Relaxed crystal structures

ScAl(BO3)2 (R-3), relaxed in HSE06:
{"group": "R-3", "cell": {"a": 4.595, "c": 14.62}, "sites": [["Sc", "3a", 0, 0, 0], ["Al", "3b", 0, 0, 0.5], ["B", "6c", 0, 0, 0.2423], ["O", "18f", 0.0223, 0.3093, 0.2444]]}

MgScAlO4 (R3m), relaxed in HSE06:
{"group": "R3m", "cell": {"a": 3.239, "c": 24.784}, "sites": [["Mg", "3a", 0, 0, 0], ["Sc", "3a", 0, 0, 0.2125], ["Al", "3a", 0, 0, 0.4302], ["O", "3a", 0, 0, 0.096], ["O", "3a", 0, 0, 0.355], ["O", "3a", 0, 0, 0.5047], ["O", "3a", 0, 0, 0.9201]]}

ScAl2CON (R-3m), relaxed in HSE06:
{"group": "R-3m", "cell": {"a": 3.223, "c": 44.3}, "sites": [["Sc", "3a", 0, 0, 0], ["Sc", "3b", 0, 0, 0.5], ["Al", "6c", 0, 0, 0.1173], ["Al", "6c", 0, 0, 0.2685], ["C", "6c", 0, 0, 0.1995], ["O", "6c", 0, 0, 0.3105], ["N", "6c", 0, 0, 0.0734]]}
